Relaxed point defects in Zn5Al2S8 (I-4m2)

Each is one defect in a periodic cell, named by the atoms that it adds and removes. Nearby atoms may have rearranged, and its site needn't be the most stable one. Unless it was free, the lattice is the bulk crystal's, which may come from another functional.

Ag in place of one Zn atom (AgAl8S32Zn19, charge -1), relaxed in r2SCAN:
60
Lattice="-7.5631 7.5631 0 7.5631 7.5631 0 0 7.5631 -10.5246" pbc="T T T"
Ag -0.003 7.576 -10.495
Al -0.003 11.369 -10.462
Zn -0.005 15.125 -10.522
Al -0.004 18.904 -10.468
S -1.928 11.357 -9.318
S 1.92 11.357 -9.316
S -1.926 18.899 -9.32
S 1.919 18.899 -9.321
S -1.903 15.133 -9.201
S 1.891 15.134 -9.198
S -5.486 15.121 -9.122
S 5.478 15.12 -9.126
Zn -1.821 9.535 -7.915
Zn 1.815 9.535 -7.911
Zn -5.754 13.146 -7.904
Zn -1.8 13.143 -7.89
Zn 1.795 13.146 -7.888
Zn 5.744 13.147 -7.905
Zn -1.792 17.118 -7.884
Zn 1.786 17.12 -7.884
S -3.803 9.43 -6.555
S 3.796 9.428 -6.552
S -3.77 13.278 -6.561
S 3.762 13.279 -6.559
S -0.006 5.711 -6.488
S -0.006 9.427 -6.499
S -0.005 13.275 -6.461
S -0.005 16.983 -6.453
Al -0.005 11.338 -5.354
Al -0.006 18.925 -5.353
Zn -3.789 11.356 -5.255
Zn 3.773 11.356 -5.254
Al -3.798 7.572 -5.17
Al 3.792 7.57 -5.168
S -1.856 7.573 -4.071
S 1.851 7.574 -4.068
S -1.859 11.332 -3.964
S 1.846 11.339 -3.96
S -5.717 11.376 -3.964
S 5.703 11.373 -3.966
S -1.857 15.138 -4.033
S 1.848 15.139 -4.036
Zn -1.986 5.781 -2.636
Zn 1.981 5.782 -2.634
Zn -5.601 9.39 -2.617
Zn -1.992 9.361 -2.632
Zn 1.984 9.364 -2.631
Zn 5.589 9.388 -2.613
Zn -1.977 13.322 -2.617
Zn 1.965 13.33 -2.614
S -0.005 2.077 -1.391
S -0.007 13.073 -1.397
S -0.004 5.667 -1.33
S -0.005 9.467 -1.317
S -3.776 5.651 -1.211
S 3.768 5.651 -1.206
S -3.783 9.494 -1.212
S 3.77 9.496 -1.209
Al -3.767 7.572 -0.062
Al 3.755 7.573 -0.06

Ag in place of one Zn atom (AgAl8S32Zn19, charge +1), relaxed in r2SCAN:
60
Lattice="-7.5631 7.5631 0 7.5631 7.5631 0 0 7.5631 -10.5246" pbc="T T T"
Zn -0.011 7.563 -10.511
Al -0.281 11.351 -10.45
Al -0.004 18.958 -10.427
S -2.213 11.231 -9.39
S 1.919 15.428 -9.45
S -1.936 18.929 -9.298
S 1.941 19.005 -9.346
S -1.939 15.142 -9.238
S 5.617 15.106 -9.239
S -5.626 15.18 -9.218
S 1.239 11.525 -8.659
Zn -2.011 13.091 -8.108
Zn -1.867 9.485 -7.899
Zn 5.871 13.149 -7.874
Zn -5.716 13.186 -7.892
Zn -1.785 17.13 -7.891
Zn 1.801 17.218 -7.924
Ag 2.387 13.83 -7.801
Zn 1.737 9.351 -7.688
S 0.174 12.585 -7.148
S -3.804 9.4 -6.551
S 3.787 9.413 -6.551
S -3.728 13.28 -6.566
S 0.019 16.973 -6.494
S 0.095 5.716 -6.446
S -0.124 9.143 -6.407
S 4.109 13.267 -6.324
Al 0.044 18.901 -5.357
Al 0.001 11.068 -5.338
Zn -3.772 11.328 -5.273
Al 3.832 7.562 -5.151
Zn 3.825 11.3 -5.183
Al -3.698 7.591 -5.085
S 1.89 7.551 -4.052
S -1.762 15.089 -4.104
S 1.864 15.12 -4.072
S 1.827 11.34 -3.99
S -1.82 11.386 -4
S -1.806 7.65 -3.918
S -5.684 11.339 -3.942
S 5.789 11.34 -3.924
Zn 5.69 9.344 -2.691
Zn 1.994 5.75 -2.628
Zn -1.976 5.774 -2.623
Zn -5.56 9.357 -2.645
Zn 1.99 9.363 -2.641
Zn -1.989 9.463 -2.552
Zn -1.983 13.349 -2.618
Zn 1.968 13.339 -2.634
S 0.048 1.961 -1.252
S -0.007 5.611 -1.28
S 3.862 9.528 -1.344
S 0.005 9.573 -1.324
S -0.004 13.223 -1.326
S 3.776 5.644 -1.195
S -3.794 5.677 -1.214
S -3.822 9.584 -1.162
Al 3.805 7.636 -0.172
Al -3.787 7.617 -0.113
Zn -0.047 7.606 -0.071

Ag in place of one Zn atom (AgAl8S32Zn19, charge +3), relaxed in r2SCAN:
60
Lattice="-7.5631 7.5631 0 7.5631 7.5631 0 0 7.5631 -10.5246" pbc="T T T"
Ag -7.534 15.127 -10.507
Al 0.003 11.399 -10.442
Al 0.003 18.86 -10.438
S -1.938 11.348 -9.307
S 1.95 11.351 -9.335
S -1.938 18.888 -9.301
S 1.95 18.899 -9.331
S -5.487 15.122 -9.177
S -1.895 15.115 -9.204
S 1.889 15.125 -9.186
S 5.513 15.12 -9.177
Zn -1.84 9.517 -7.904
Zn 1.842 9.546 -7.919
Zn -5.737 13.139 -7.913
Zn 1.81 13.139 -7.892
Zn -1.83 13.157 -7.884
Zn 5.722 13.159 -7.902
Zn -1.827 17.069 -7.885
Zn 1.821 17.11 -7.889
S -3.789 9.42 -6.559
S 3.787 9.418 -6.562
S -3.782 13.267 -6.572
S 3.767 13.265 -6.571
S -0.001 5.689 -6.514
S 0.008 9.432 -6.524
S -0.004 13.239 -6.485
S 0.001 17.004 -6.49
Zn -3.779 11.345 -5.262
Al -0.004 11.328 -5.306
Zn 3.784 11.346 -5.262
Al -0.004 18.915 -5.305
Al -3.793 7.558 -5.185
Al 3.787 7.558 -5.194
S -1.838 7.565 -4.085
S 1.851 7.574 -4.054
S 1.86 11.336 -3.954
S -5.704 11.364 -3.951
S -1.849 15.134 -4.049
S 1.841 15.128 -4.028
S -1.856 11.347 -3.946
S 5.707 11.345 -3.945
Zn -1.949 5.764 -2.657
Zn -1.935 9.366 -2.657
Zn 1.959 5.76 -2.633
Zn -5.611 9.403 -2.618
Zn 1.956 9.387 -2.629
Zn 5.59 9.369 -2.613
Zn -1.97 13.331 -2.623
Zn 1.944 13.295 -2.614
S -0.001 2.051 -1.344
S -3.764 5.649 -1.254
S -0.001 5.662 -1.329
S -3.755 9.479 -1.26
S 0.002 9.464 -1.312
S -0.008 13.08 -1.346
S 3.774 5.653 -1.227
S 3.769 9.478 -1.224
Al -3.718 7.565 -0.073
Zn 0.007 7.558 -0.001
Al 3.717 7.563 -0.039

Ag in place of one Zn atom (AgAl8S32Zn19, atomic moments summing to 0.7 μB), relaxed in r2SCAN:
60
Lattice="-7.5631 7.5631 0 7.5631 7.5631 0 0 7.5631 -10.5246" pbc="T T T"
Al -0.046 11.334 -10.489
Al 0.006 18.935 -10.435
S 1.885 11.27 -9.383
S -1.952 11.342 -9.338
S 1.971 15.251 -9.334
S -1.921 18.934 -9.312
S 1.949 18.938 -9.341
S -5.628 15.123 -9.211
S -1.921 15.138 -9.219
S 5.64 15.143 -9.228
Zn 1.785 9.539 -7.884
Zn -1.796 9.555 -7.902
Zn -5.764 13.141 -7.897
Zn -1.839 13.139 -7.917
Ag 1.795 13.198 -7.897
Zn 5.794 13.169 -7.878
Zn -1.788 17.129 -7.896
Zn 1.834 17.129 -7.923
S -3.763 9.428 -6.569
S 3.783 9.438 -6.575
S -3.796 13.284 -6.586
S 0.031 5.729 -6.459
S -0.01 9.405 -6.468
S 3.906 13.316 -6.496
S 0.028 16.991 -6.499
S -0.11 13.208 -6.423
Al 0.016 18.916 -5.363
Al -0.03 11.298 -5.293
Zn -3.785 11.358 -5.264
Zn 3.8 11.379 -5.255
Al -3.729 7.585 -5.151
Al 3.775 7.573 -5.196
S 1.856 7.58 -4.06
S -1.834 15.104 -4.111
S 1.875 15.138 -4.066
S -1.819 7.62 -4.002
S 1.852 11.353 -3.954
S 5.743 11.352 -3.952
S -1.88 11.339 -3.919
S -5.709 11.354 -3.949
Zn 5.616 9.35 -2.693
Zn -1.976 5.78 -2.637
Zn 1.987 5.782 -2.637
Zn -5.575 9.366 -2.639
Zn -1.994 9.396 -2.57
Zn 1.982 9.377 -2.634
Zn -1.98 13.34 -2.639
Zn 1.986 13.343 -2.64
S -0.002 1.91 -1.339
S -0.002 5.638 -1.329
S 0.001 9.529 -1.306
S 3.826 9.531 -1.281
S 0.003 13.209 -1.329
S -3.781 5.651 -1.215
S 3.789 5.664 -1.219
S -3.812 9.515 -1.171
Al -3.779 7.567 -0.076
Al 3.813 7.618 -0.137
Zn -7.556 7.561 -0.001
Zn 0.012 7.576 -0.02

Ag in place of one Zn atom (AgAl8S32Zn19, charge +2, atomic moments summing to 0.7 μB), relaxed in r2SCAN:
60
Lattice="-7.5631 7.5631 0 7.5631 7.5631 0 0 7.5631 -10.5246" pbc="T T T"
Al 0.013 11.435 -10.514
Zn -0.078 15.2 -10.519
Ag -0.473 8.147 -10.42
Al 0.197 18.842 -10.259
S -5.825 14.469 -9.797
S 1.958 11.34 -9.374
S -1.871 11.36 -9.279
S -1.829 18.918 -9.317
S -2.031 15.126 -9.237
S 1.821 15.086 -9.206
S 2.122 18.665 -9.199
S 5.326 15.102 -8.99
Zn -1.888 9.549 -7.853
Zn -5.741 12.927 -7.882
Zn 1.8 13.14 -7.908
Zn -1.821 13.199 -7.899
Zn -1.832 17.101 -7.92
Zn 5.731 13.116 -7.843
Zn 1.79 16.943 -7.758
Zn 1.669 9.937 -7.682
S 3.703 9.438 -6.65
S -3.8 13.317 -6.609
S 0.035 5.702 -6.508
S -3.807 9.436 -6.469
S -0.008 13.291 -6.479
S 3.744 13.264 -6.549
S -0.079 9.446 -6.402
S -0.067 16.923 -6.445
Al 0.002 18.889 -5.384
Zn 3.735 11.346 -5.263
Zn -3.781 11.402 -5.253
Al -0.061 11.406 -5.289
Al -3.741 7.556 -5.16
Al 3.728 7.619 -5.239
S -1.794 7.637 -4.08
S -1.875 15.197 -4.133
S 1.845 7.584 -4.038
S -5.706 11.389 -3.98
S 5.699 11.367 -4.049
S 1.901 15.081 -3.993
S -1.873 11.429 -3.868
S 1.811 11.353 -3.922
Zn -1.821 5.776 -2.774
Zn -2.373 13.465 -2.837
Zn -5.563 9.405 -2.68
Zn 5.575 9.433 -2.675
Zn 1.974 5.771 -2.619
Zn -1.983 9.392 -2.6
Zn 1.948 9.382 -2.607
Zn 2.195 13.269 -2.631
S 0.018 2.219 -1.525
S -3.53 5.446 -1.314
S 0.032 5.747 -1.325
S 0.004 9.587 -1.283
S 3.776 5.61 -1.152
S -3.803 9.413 -1.2
S 3.783 9.462 -1.232
S 0.648 13.383 -0.755
Al -3.718 7.385 -0.275
Al 3.693 7.566 -0.031
